Relaxed surfaces of ScAl3C3 (Pnma)

Miller indices refer to the conventional cell with roughly a = 16.8 Å, b = 3.3 Å, c = 5.8 Å. A slab's termination, or an adsorbate's site, needn't be the most stable one. Unless it was free, the lattice is the bulk crystal's, which may come from another functional.

A (100) slab (12 Al, 12 C and 4 Sc atoms), relaxed in r2SCAN+rVV10 with the first 12 atoms held:
28
Lattice="3.3418 0 0 0 5.7935 0 0 0 29.7889" pbc="T T F"
Al 2.506 2.487 11.802
Al 0.835 5.257 11.78
Al 2.506 0.495 13.6
C 2.506 2.424 13.799
C 0.835 5.321 13.796
Al 0.835 3.392 13.995
Al 2.506 2.36 15.815
Al 0.835 5.383 15.794
C 0.835 3.386 16.435
C 2.506 0.492 16.596
Sc 2.506 4.362 17.924
Sc 0.835 1.432 18.015
Al 2.506 0.496 7.538
Al 0.835 3.381 7.53
C 2.506 2.421 8.01
C 0.835 5.318 8
Sc 2.506 4.352 9.642
Sc 0.835 1.454 9.688
C 0.835 3.387 10.963
C 2.506 0.49 11.105
C 2.506 2.416 19.326
C 0.835 5.304 19.309
Al 2.506 0.467 20.168
Al 0.835 3.391 20.159
C 2.506 0.48 22.156
C 0.835 3.381 22.151
Al 2.506 2.411 22.33
Al 0.835 5.309 22.351

A (001) slab (24 Al, 24 C and 8 Sc atoms), relaxed in r2SCAN+rVV10:
56
Lattice="3.3418 0 0 0 16.6875 0 0 0 27.5603" pbc="T T F"
C 0.835 4.089 7.562
Al 0.835 6.02 7.681
Al 0.835 2.188 7.801
Al 2.506 4.232 8.509
C 2.506 6.739 8.472
C 2.506 1.322 8.556
Sc 0.835 8.287 9.462
Sc 0.835 16.658 9.539
Al 2.506 6.158 10.45
C 2.506 9.573 10.351
Al 2.506 13.09 10.389
Al 2.506 2.168 10.451
C 2.506 4.153 10.493
C 2.506 15.124 10.484
Al 0.835 10.5 11.078
C 0.835 12.522 11.156
C 0.835 1.408 11.386
C 0.835 6.878 11.377
Al 0.835 4.218 11.46
Al 0.835 14.598 11.507
Sc 2.506 8.431 12.272
Sc 2.506 0.055 12.397
C 0.835 9.911 13.219
Al 0.835 12.19 13.163
Al 0.835 2.209 13.348
Al 0.835 6.228 13.295
C 0.835 15.302 13.346
C 0.835 4.198 13.419
C 2.506 12.489 14.141
C 2.506 1.385 14.215
Al 2.506 14.479 14.212
C 2.506 6.777 14.342
Al 2.506 10.459 14.265
Al 2.506 4.498 14.398
Sc 0.835 16.633 15.163
Sc 0.835 8.256 15.289
Al 2.506 2.089 16.053
Al 2.506 12.469 16.1
C 2.506 9.809 16.183
C 2.506 15.279 16.175
C 2.506 4.165 16.405
Al 2.506 6.187 16.482
C 0.835 1.564 17.076
Al 0.835 10.529 17.111
C 0.835 12.535 17.068
Al 0.835 14.519 17.109
Al 0.835 3.598 17.171
C 0.835 7.115 17.209
Sc 2.506 0.029 18.021
Sc 2.506 8.401 18.098
C 0.835 15.366 19.004
C 0.835 9.948 19.088
Al 0.835 12.456 19.051
Al 2.506 14.5 19.759
Al 2.506 10.667 19.879
C 2.506 12.599 19.998

A (111) slab (48 Al, 48 C and 16 Sc atoms), relaxed in r2SCAN+rVV10:
112
Lattice="6.6882 0 0 1.6697 16.9367 0 0 0 26.587" pbc="T T F"
Al 2.552 1.732 7.709
Al 5.77 1.738 7.704
C 2.499 3.66 7.846
C 5.82 3.657 7.838
Sc 7.49 8.293 7.866
C 4.163 0.768 8.332
Al 2.478 5.509 8.341
Al 5.833 5.502 8.35
C 0.819 0.943 8.358
Al 0.813 3.322 8.722
Al 4.161 3.631 8.84
C 2.389 9.076 8.863
C 5.979 9.444 8.952
C 0.796 6.338 9.114
Sc 4.198 16.143 9.103
Sc 7.476 16.213 9.111
Al 5.922 11.407 9.249
C 4.166 6.038 9.276
Al 2.53 12.493 9.394
Al 4.071 9.707 9.564
C 2.529 14.493 9.74
C 5.859 14.835 9.835
Al 1.011 9.83 10.037
C 4.203 11.787 10.009
C 7.564 11.849 10.126
Al 0.862 1.228 10.394
Al 4.122 1.239 10.371
Sc 2.549 7.47 10.402
Sc 5.811 7.593 10.444
Al 7.396 13.819 10.517
Al 4.355 13.757 10.578
C 0.817 3.215 10.704
C 4.163 3.172 10.764
Al 0.769 5.183 10.975
Al 4.218 5.152 11.082
C 2.479 0.293 11.161
C 5.855 0.401 11.182
C 4.192 8.862 11.591
Al 5.851 2.913 11.666
Al 2.474 3.23 11.716
C 0.852 8.639 11.689
Al 4.198 11.118 11.913
Sc 2.525 15.62 11.883
Sc 5.831 15.785 11.915
C 2.477 5.627 12.074
C 5.855 5.782 12.095
Al 7.551 11.744 12.133
C 7.543 13.964 12.57
C 4.203 14.2 12.599
Al 2.475 9.269 12.678
Al 5.927 9.285 12.736
C 2.554 11.26 12.976
C 5.851 11.268 12.971
Al 5.936 0.724 13.214
Al 2.395 0.764 13.165
Sc 0.83 6.947 13.239
Sc 4.198 7.021 13.348
Al 2.633 13.204 13.422
Al 5.78 13.244 13.373
C 2.474 2.708 13.611
C 5.865 2.7 13.616
Al 2.553 4.699 13.909
Al 5.789 4.683 13.851
C 4.173 0.004 14.017
C 2.495 16.705 13.988
Al 4.165 2.224 14.454
C 5.861 8.186 14.492
C 2.551 8.341 14.513
Al 0.83 2.85 14.674
Sc 7.555 15.12 14.672
Sc 4.172 15.285 14.704
C 4.176 5.329 14.898
Al 2.554 10.739 14.871
Al 5.865 11.055 14.921
C 0.836 5.106 14.996
C 5.862 13.567 15.405
C 2.549 13.675 15.426
Al 7.498 8.816 15.505
Al 4.259 8.785 15.612
C 7.554 10.796 15.823
C 4.211 10.753 15.883
Al 0.673 0.211 16.009
Al 4.32 0.149 16.07
Sc 5.905 6.376 16.143
Sc 2.479 6.498 16.185
Al 4.166 12.74 16.193
Al 7.594 12.729 16.216
C 4.152 2.119 16.461
Al 4.017 4.138 16.55
C 0.825 2.181 16.578
C 7.527 16.07 16.752
C 4.168 16.412 16.847
Al 0.957 4.262 17.023
Al 2.498 1.476 17.193
Al 5.794 2.561 17.338
C 0.862 7.93 17.311
C 4.232 7.63 17.473
Sc 5.91 14.691 17.476
Sc 2.5 14.762 17.484
C 5.737 4.525 17.635
C 2.639 4.892 17.724
Al 7.555 10.337 17.747
Al 4.214 10.646 17.866
Al 2.55 8.459 18.246
Al 5.883 8.466 18.237
C 4.209 13.025 18.229
C 7.553 13.2 18.255
Sc 4.226 5.675 18.721
C 2.529 10.308 18.741
C 5.896 10.311 18.749
Al 2.476 12.236 18.878
Al 5.946 12.23 18.883
